Relaxed structures from a DFT study of Al at the Σ3 (111)[1-10] symmetric tilt grain boundary in fcc Cu

They can include metastable forms and reference structures, such as a clean host or a free molecule. Learned potentials proposed many of the starting structures, and made any amorphous part.

A periodic cell (AlCu143), relaxed in r2SCAN with the first 12 atoms held:
144
Lattice="7.5851 -4.3793 0 7.5851 4.3793 0 0 0 24.7719" pbc="T T T"
Cu 5.057 -2.19 0
Cu 7.585 -2.19 0
Cu 10.113 -2.19 0
Cu 1.264 0 0
Cu 3.793 0 0
Cu 6.321 0 0
Cu 8.849 0 0
Cu 11.378 0 0
Cu 13.906 0 0
Cu 5.057 2.19 0
Cu 7.585 2.19 0
Cu 10.113 2.19 0
Cu 6.314 -2.916 2.065
Cu 8.843 -2.916 2.065
Cu 2.522 -0.726 2.065
Cu 5.05 -0.726 2.066
Cu 7.579 -0.726 2.066
Cu 10.107 -0.727 2.066
Cu 12.635 -0.726 2.066
Cu 3.787 1.464 2.065
Cu 6.315 1.464 2.066
Cu 8.843 1.463 2.065
Cu 11.371 1.463 2.066
Cu 7.579 3.653 2.065
Cu 7.572 -3.642 4.124
Cu 3.779 -1.452 4.125
Cu 6.308 -1.452 4.126
Cu 8.837 -1.453 4.126
Cu 11.365 -1.453 4.127
Cu 2.516 0.738 4.124
Cu 5.044 0.738 4.127
Cu 7.573 0.737 4.127
Cu 10.1 0.737 4.127
Cu 12.629 0.738 4.126
Cu 6.309 2.927 4.126
Cu 8.836 2.927 4.124
Cu 5.036 -2.178 6.188
Cu 7.566 -2.18 6.187
Cu 10.096 -2.18 6.187
Cu 1.245 0.011 6.183
Cu 3.774 0.011 6.187
Cu 6.303 0.011 6.189
Cu 8.831 0.008 6.188
Cu 11.359 0.01 6.189
Cu 13.888 0.011 6.187
Cu 5.04 2.201 6.188
Cu 7.567 2.2 6.187
Cu 10.094 2.2 6.187
Cu 6.294 -2.904 8.248
Cu 8.826 -2.907 8.246
Cu 2.504 -0.716 8.246
Cu 3.773 1.475 8.248
Cu 8.826 1.468 8.248
Cu 7.563 3.663 8.246
Cu 5.032 -0.715 8.25
Cu 7.561 -0.72 8.251
Cu 10.091 -0.72 8.251
Cu 12.621 -0.715 8.251
Cu 6.301 1.474 8.251
Cu 11.352 1.473 8.251
Cu 7.549 -3.629 10.306
Cu 3.764 -1.444 10.313
Cu 6.287 -1.441 10.312
Cu 8.821 -1.444 10.313
Cu 11.355 -1.441 10.313
Cu 5.034 0.749 10.313
Cu 7.557 0.74 10.313
Cu 10.085 0.74 10.313
Cu 12.608 0.75 10.312
Cu 2.507 0.75 10.306
Cu 6.293 2.936 10.313
Cu 8.821 2.927 10.306
Cu 5.024 -2.171 12.386
Cu 7.543 -2.16 12.387
Cu 10.087 -2.16 12.386
Al 1.231 0.019 12.386
Cu 3.772 0.02 12.386
Cu 6.287 0.019 12.386
Cu 8.816 0.021 12.386
Cu 11.344 0.019 12.386
Cu 13.859 0.021 12.387
Cu 5.022 2.208 12.386
Cu 7.546 2.198 12.386
Cu 10.086 2.197 12.386
Cu 7.55 -3.629 14.467
Cu 3.765 -1.444 14.459
Cu 6.287 -1.442 14.46
Cu 8.821 -1.445 14.46
Cu 11.355 -1.441 14.46
Cu 2.509 0.75 14.466
Cu 5.035 0.749 14.46
Cu 7.558 0.739 14.46
Cu 10.085 0.739 14.46
Cu 12.609 0.749 14.46
Cu 6.294 2.936 14.46
Cu 8.822 2.926 14.466
Cu 6.295 -2.905 16.524
Cu 8.828 -2.908 16.526
Cu 2.506 -0.717 16.526
Cu 5.032 -0.715 16.521
Cu 7.562 -0.72 16.521
Cu 10.092 -0.721 16.522
Cu 12.622 -0.715 16.521
Cu 3.774 1.475 16.524
Cu 6.302 1.474 16.522
Cu 8.826 1.467 16.524
Cu 11.352 1.473 16.521
Cu 7.564 3.662 16.526
Cu 5.036 -2.178 18.584
Cu 7.567 -2.18 18.585
Cu 10.096 -2.18 18.586
Cu 1.246 0.01 18.589
Cu 3.774 0.012 18.585
Cu 6.303 0.011 18.583
Cu 8.831 0.008 18.584
Cu 11.359 0.01 18.583
Cu 13.888 0.011 18.585
Cu 5.04 2.201 18.584
Cu 7.567 2.2 18.586
Cu 10.094 2.2 18.585
Cu 7.571 -3.642 20.648
Cu 3.778 -1.452 20.647
Cu 6.307 -1.452 20.646
Cu 8.836 -1.452 20.646
Cu 11.364 -1.452 20.646
Cu 2.515 0.738 20.648
Cu 5.043 0.738 20.645
Cu 7.572 0.737 20.646
Cu 10.099 0.737 20.645
Cu 12.628 0.738 20.646
Cu 6.308 2.927 20.646
Cu 8.835 2.927 20.648
Cu 6.313 -2.915 22.707
Cu 8.842 -2.915 22.707
Cu 2.521 -0.725 22.707
Cu 5.049 -0.725 22.706
Cu 7.578 -0.726 22.706
Cu 10.106 -0.726 22.706
Cu 12.635 -0.726 22.706
Cu 3.786 1.464 22.707
Cu 6.314 1.464 22.706
Cu 8.842 1.463 22.707
Cu 11.37 1.464 22.706
Cu 7.578 3.653 22.707

A periodic cell (AlCu143), relaxed in r2SCAN with the first 12 atoms held:
144
Lattice="7.5851 -4.3793 0 7.5851 4.3793 0 0 0 24.7719" pbc="T T T"
Cu 5.057 -2.19 0
Cu 7.585 -2.19 0
Cu 10.113 -2.19 0
Cu 1.264 0 0
Cu 3.793 0 0
Cu 6.321 0 0
Cu 8.849 0 0
Cu 11.378 0 0
Cu 13.906 0 0
Cu 5.057 2.19 0
Cu 7.585 2.19 0
Cu 10.113 2.19 0
Cu 6.313 -2.915 2.066
Cu 8.842 -2.915 2.064
Cu 2.521 -0.726 2.064
Cu 5.049 -0.725 2.065
Cu 7.577 -0.726 2.066
Cu 10.107 -0.726 2.065
Cu 12.636 -0.726 2.067
Cu 3.786 1.464 2.064
Cu 6.314 1.464 2.067
Cu 8.843 1.463 2.067
Cu 11.37 1.463 2.066
Cu 7.579 3.654 2.065
Cu 7.57 -3.64 4.125
Cu 3.777 -1.452 4.125
Cu 6.304 -1.45 4.126
Cu 8.834 -1.452 4.125
Cu 11.364 -1.452 4.125
Cu 2.513 0.739 4.12
Cu 5.042 0.739 4.125
Cu 7.571 0.738 4.127
Cu 10.099 0.736 4.127
Cu 12.627 0.738 4.128
Cu 6.309 2.929 4.127
Cu 8.835 2.927 4.125
Cu 5.034 -2.178 6.19
Cu 7.561 -2.176 6.186
Cu 10.094 -2.179 6.183
Cu 1.245 0.012 6.183
Cu 3.772 0.012 6.183
Cu 6.3 0.014 6.19
Cu 8.829 0.008 6.19
Cu 11.359 0.008 6.19
Cu 13.888 0.014 6.19
Cu 5.041 2.203 6.186
Cu 7.568 2.201 6.19
Cu 10.094 2.196 6.186
Cu 8.818 -2.902 8.243
Cu 2.505 -0.725 8.243
Cu 3.776 1.477 8.243
Cu 6.293 -2.903 8.254
Cu 5.033 -0.716 8.251
Cu 7.556 -0.715 8.254
Cu 10.09 -0.717 8.251
Cu 12.624 -0.715 8.254
Cu 6.302 1.476 8.254
Cu 8.827 1.468 8.254
Cu 11.354 1.468 8.254
Cu 7.562 3.663 8.251
Cu 7.543 -3.633 10.321
Cu 3.771 -1.455 10.321
Cu 6.292 -1.443 10.321
Cu 8.813 -1.432 10.321
Cu 11.355 -1.433 10.321
Al 2.499 0.746 10.328
Cu 5.041 0.746 10.321
Cu 7.556 0.746 10.321
Cu 10.085 0.746 10.321
Cu 12.613 0.746 10.321
Cu 6.292 2.936 10.321
Cu 8.814 2.925 10.321
Cu 5.029 -2.173 12.394
Cu 7.553 -2.171 12.397
Cu 10.08 -2.16 12.405
Cu 1.222 0.014 12.405
Cu 3.769 0.013 12.405
Cu 6.292 0.015 12.394
Cu 8.816 0.025 12.394
Cu 11.344 0.025 12.393
Cu 13.868 0.016 12.394
Cu 5.022 2.208 12.397
Cu 7.546 2.206 12.393
Cu 10.08 2.21 12.397
Cu 7.556 -3.633 14.464
Cu 3.765 -1.447 14.464
Cu 6.292 -1.443 14.463
Cu 8.82 -1.443 14.464
Cu 11.353 -1.443 14.464
Cu 2.502 0.745 14.467
Cu 5.032 0.747 14.464
Cu 7.558 0.746 14.462
Cu 10.086 0.743 14.463
Cu 12.615 0.745 14.462
Cu 6.296 2.936 14.463
Cu 8.822 2.933 14.464
Cu 6.299 -2.907 16.524
Cu 8.829 -2.908 16.525
Cu 2.508 -0.719 16.525
Cu 5.034 -0.717 16.524
Cu 7.563 -0.718 16.524
Cu 10.093 -0.719 16.524
Cu 12.622 -0.717 16.524
Cu 3.772 1.472 16.525
Cu 6.301 1.473 16.524
Cu 8.828 1.471 16.524
Cu 11.356 1.47 16.524
Cu 7.565 3.662 16.524
Cu 5.039 -2.18 18.585
Cu 7.568 -2.18 18.586
Cu 10.097 -2.18 18.586
Cu 1.247 0.01 18.586
Cu 3.775 0.01 18.586
Cu 6.303 0.01 18.585
Cu 8.833 0.01 18.585
Cu 11.36 0.009 18.585
Cu 13.889 0.009 18.585
Cu 5.039 2.2 18.586
Cu 7.568 2.2 18.585
Cu 10.096 2.199 18.586
Cu 7.572 -3.642 20.647
Cu 3.779 -1.452 20.647
Cu 6.307 -1.452 20.647
Cu 8.836 -1.452 20.647
Cu 11.364 -1.452 20.647
Cu 2.515 0.738 20.648
Cu 5.043 0.738 20.647
Cu 7.572 0.738 20.646
Cu 10.1 0.738 20.647
Cu 12.628 0.737 20.646
Cu 6.307 2.927 20.647
Cu 8.835 2.927 20.647
Cu 6.313 -2.916 22.706
Cu 8.842 -2.915 22.707
Cu 2.521 -0.726 22.707
Cu 5.049 -0.725 22.707
Cu 7.578 -0.725 22.706
Cu 10.106 -0.725 22.707
Cu 12.634 -0.726 22.707
Cu 3.785 1.464 22.707
Cu 6.314 1.464 22.706
Cu 8.842 1.464 22.707
Cu 11.37 1.464 22.707
Cu 7.578 3.653 22.707

A slab (AlCu143), relaxed in r2SCAN with the first 12 atoms held:
144
Lattice="7.5851 -4.3793 0 7.5851 4.3793 0 0 0 35.64" pbc="T T F"
Cu 5.057 -2.19 18.85
Cu 7.586 -2.19 18.85
Cu 10.114 -2.19 18.85
Cu 1.265 0 18.85
Cu 3.793 0 18.85
Cu 6.322 0 18.85
Cu 8.85 0 18.85
Cu 11.378 0 18.85
Cu 13.907 0 18.85
Cu 5.057 2.189 18.85
Cu 7.586 2.189 18.85
Cu 10.114 2.189 18.85
Al 1.264 0.002 6.333
Cu 5.057 -2.187 6.477
Cu 7.583 -2.184 6.465
Cu 10.117 -2.183 6.464
Cu 3.799 0.002 6.465
Cu 6.323 0.002 6.479
Cu 8.85 0.001 6.478
Cu 11.379 0.002 6.479
Cu 13.902 0.002 6.465
Cu 5.059 2.192 6.478
Cu 7.584 2.188 6.465
Cu 10.117 2.188 6.465
Cu 7.59 -3.649 8.529
Cu 3.793 -1.457 8.523
Cu 6.322 -1.459 8.517
Cu 8.852 -1.46 8.522
Cu 11.381 -1.46 8.517
Cu 2.527 0.73 8.528
Cu 5.058 0.733 8.517
Cu 7.589 0.731 8.517
Cu 10.114 0.731 8.517
Cu 12.644 0.733 8.517
Cu 6.325 2.922 8.522
Cu 8.851 2.925 8.528
Cu 6.323 -2.919 10.583
Cu 8.856 -2.919 10.589
Cu 2.536 -0.732 10.59
Cu 5.062 -0.729 10.579
Cu 7.59 -0.733 10.579
Cu 10.121 -0.733 10.579
Cu 12.649 -0.73 10.579
Cu 3.803 1.46 10.583
Cu 6.329 1.458 10.579
Cu 8.856 1.454 10.583
Cu 11.382 1.458 10.579
Cu 7.59 3.647 10.59
Cu 5.055 -2.187 12.648
Cu 7.584 -2.188 12.648
Cu 10.115 -2.188 12.648
Cu 3.794 0.002 12.649
Cu 6.322 0.001 12.645
Cu 8.85 -0.001 12.647
Cu 11.378 0.001 12.645
Cu 13.905 0.002 12.649
Cu 5.059 2.192 12.647
Cu 7.586 2.189 12.649
Cu 10.114 2.189 12.649
Cu 1.265 0.001 12.652
Cu 7.584 -3.648 14.715
Cu 3.792 -1.458 14.716
Cu 6.32 -1.458 14.715
Cu 8.849 -1.459 14.715
Cu 11.378 -1.458 14.715
Cu 2.529 0.732 14.715
Cu 5.057 0.731 14.714
Cu 7.585 0.73 14.714
Cu 10.113 0.73 14.715
Cu 12.64 0.731 14.715
Cu 6.321 2.921 14.716
Cu 8.849 2.92 14.715
Cu 6.319 -2.918 16.779
Cu 8.848 -2.918 16.778
Cu 2.526 -0.728 16.779
Cu 5.055 -0.728 16.779
Cu 7.583 -0.729 16.779
Cu 10.112 -0.729 16.779
Cu 12.64 -0.728 16.78
Cu 3.791 1.462 16.779
Cu 6.319 1.461 16.779
Cu 8.848 1.461 16.779
Cu 11.375 1.462 16.779
Cu 7.583 3.651 16.779
Cu 6.324 -2.921 20.92
Cu 8.852 -2.921 20.92
Cu 2.531 -0.731 20.92
Cu 5.059 -0.731 20.92
Cu 7.588 -0.732 20.92
Cu 10.116 -0.731 20.92
Cu 12.645 -0.731 20.92
Cu 3.795 1.458 20.92
Cu 6.324 1.458 20.919
Cu 8.852 1.458 20.92
Cu 11.38 1.458 20.92
Cu 7.588 3.648 20.92
Cu 7.589 -3.652 22.986
Cu 3.796 -1.462 22.986
Cu 6.324 -1.462 22.985
Cu 8.853 -1.462 22.985
Cu 11.382 -1.462 22.985
Cu 2.532 0.728 22.986
Cu 5.061 0.728 22.985
Cu 7.589 0.727 22.985
Cu 10.117 0.727 22.985
Cu 12.646 0.728 22.985
Cu 6.325 2.917 22.986
Cu 8.853 2.917 22.986
Cu 5.061 -2.192 25.051
Cu 7.589 -2.192 25.051
Cu 10.117 -2.192 25.051
Cu 1.268 -0.003 25.051
Cu 3.797 -0.002 25.051
Cu 6.325 -0.002 25.051
Cu 8.853 -0.003 25.051
Cu 11.382 -0.003 25.051
Cu 13.91 -0.003 25.051
Cu 5.061 2.187 25.051
Cu 7.589 2.187 25.051
Cu 10.118 2.187 25.051
Cu 6.323 -2.922 27.11
Cu 8.852 -2.921 27.111
Cu 2.531 -0.732 27.11
Cu 5.059 -0.732 27.11
Cu 7.587 -0.732 27.11
Cu 10.116 -0.732 27.11
Cu 12.644 -0.732 27.111
Cu 3.795 1.458 27.11
Cu 6.323 1.458 27.111
Cu 8.852 1.458 27.11
Cu 11.38 1.458 27.11
Cu 7.588 3.648 27.111
Cu 7.59 -3.652 29.153
Cu 3.797 -1.463 29.153
Cu 6.326 -1.463 29.152
Cu 8.854 -1.463 29.153
Cu 11.382 -1.463 29.153
Cu 2.533 0.726 29.153
Cu 5.061 0.726 29.152
Cu 7.59 0.726 29.152
Cu 10.118 0.727 29.152
Cu 12.647 0.727 29.153
Cu 6.326 2.916 29.153
Cu 8.854 2.917 29.153

A slab (AlCu143), relaxed in r2SCAN with the first 12 atoms held:
144
Lattice="7.5851 -4.3793 0 7.5851 4.3793 0 0 0 35.64" pbc="T T F"
Cu 5.057 -2.19 18.85
Cu 7.586 -2.19 18.85
Cu 10.114 -2.19 18.85
Cu 1.265 0 18.85
Cu 3.793 0 18.85
Cu 6.322 0 18.85
Cu 8.85 0 18.85
Cu 11.378 0 18.85
Cu 13.907 0 18.85
Cu 5.057 2.189 18.85
Cu 7.586 2.189 18.85
Cu 10.114 2.189 18.85
Cu 5.056 -2.188 6.478
Cu 7.585 -2.188 6.478
Cu 10.114 -2.188 6.478
Cu 1.264 0.002 6.478
Cu 3.792 0.002 6.478
Cu 6.321 0.001 6.478
Cu 8.85 0.001 6.479
Cu 11.379 0.002 6.479
Cu 13.906 0.002 6.479
Cu 5.057 2.191 6.478
Cu 7.585 2.191 6.478
Cu 10.113 2.192 6.478
Cu 7.584 -3.647 8.521
Cu 3.792 -1.457 8.521
Cu 6.32 -1.457 8.521
Cu 8.848 -1.458 8.521
Cu 11.377 -1.457 8.52
Cu 2.527 0.732 8.521
Cu 5.056 0.732 8.52
Cu 7.583 0.733 8.521
Cu 10.112 0.732 8.521
Cu 12.641 0.732 8.521
Cu 6.32 2.922 8.521
Cu 8.848 2.922 8.521
Cu 6.323 -2.919 10.581
Cu 8.851 -2.92 10.581
Cu 2.53 -0.729 10.58
Cu 5.059 -0.73 10.58
Cu 7.587 -0.73 10.581
Cu 10.116 -0.73 10.58
Cu 12.644 -0.73 10.58
Cu 3.795 1.46 10.579
Cu 6.323 1.46 10.581
Cu 8.851 1.46 10.58
Cu 11.379 1.46 10.581
Cu 7.587 3.65 10.581
Cu 5.058 -2.189 12.646
Cu 7.586 -2.189 12.646
Cu 10.115 -2.189 12.646
Cu 1.265 0.001 12.646
Cu 3.793 0 12.646
Cu 6.322 0 12.646
Cu 8.85 0.001 12.646
Cu 11.379 0.001 12.646
Cu 13.907 0 12.647
Cu 5.057 2.19 12.646
Cu 7.586 2.191 12.647
Cu 10.114 2.19 12.646
Cu 7.584 -3.648 14.714
Cu 3.791 -1.459 14.714
Cu 6.319 -1.459 14.714
Cu 8.848 -1.458 14.713
Cu 11.377 -1.458 14.714
Cu 2.528 0.731 14.713
Cu 5.056 0.731 14.713
Cu 7.584 0.731 14.713
Cu 10.112 0.731 14.713
Cu 12.641 0.731 14.714
Cu 6.32 2.921 14.714
Cu 8.848 2.92 14.714
Cu 6.319 -2.918 16.779
Cu 8.847 -2.917 16.778
Cu 2.526 -0.727 16.778
Cu 5.054 -0.728 16.779
Cu 7.583 -0.727 16.779
Cu 10.111 -0.728 16.779
Cu 12.64 -0.728 16.779
Cu 3.79 1.462 16.778
Cu 6.318 1.462 16.779
Cu 8.848 1.461 16.778
Cu 11.376 1.462 16.779
Cu 7.583 3.651 16.779
Cu 6.322 -2.919 20.92
Cu 8.85 -2.919 20.918
Cu 2.529 -0.729 20.92
Cu 5.056 -0.73 20.921
Cu 7.585 -0.731 20.92
Cu 10.114 -0.73 20.92
Cu 12.644 -0.729 20.92
Cu 3.793 1.46 20.92
Cu 6.321 1.46 20.921
Cu 8.85 1.458 20.92
Cu 11.378 1.46 20.921
Cu 7.587 3.649 20.92
Cu 7.586 -3.648 22.986
Cu 3.79 -1.459 22.988
Cu 6.317 -1.457 22.986
Cu 8.849 -1.46 22.986
Cu 11.382 -1.457 22.985
Cu 2.528 0.731 22.985
Cu 5.056 0.733 22.988
Cu 7.585 0.728 22.987
Cu 10.114 0.727 22.987
Cu 12.644 0.732 22.987
Cu 6.324 2.921 22.987
Cu 8.85 2.916 22.985
Cu 10.125 -2.187 25.05
Cu 5.056 -2.188 25.055
Cu 7.581 -2.186 25.05
Cu 1.268 -0.01 25.05
Cu 3.797 -0.002 25.055
Cu 6.319 0.001 25.056
Cu 8.853 -0.001 25.055
Cu 11.386 0.001 25.056
Cu 13.909 -0.002 25.055
Cu 5.065 2.191 25.055
Cu 7.589 2.182 25.056
Cu 10.117 2.182 25.056
Cu 6.309 -2.919 27.124
Al 8.851 -2.919 27.143
Cu 2.536 -0.74 27.123
Cu 5.058 -0.73 27.123
Cu 7.58 -0.717 27.124
Cu 10.12 -0.719 27.124
Cu 12.642 -0.729 27.123
Cu 3.807 1.461 27.123
Cu 6.323 1.461 27.121
Cu 8.851 1.462 27.123
Cu 11.378 1.46 27.121
Cu 7.58 3.64 27.124
Cu 7.581 -3.653 29.2
Cu 3.801 -1.463 29.17
Cu 6.326 -1.461 29.175
Cu 8.851 -1.453 29.199
Cu 11.378 -1.461 29.174
Cu 2.537 0.727 29.199
Cu 5.065 0.725 29.17
Cu 7.588 0.737 29.17
Cu 10.115 0.737 29.171
Cu 12.639 0.726 29.17
Cu 6.316 2.916 29.17
Cu 8.851 2.923 29.175
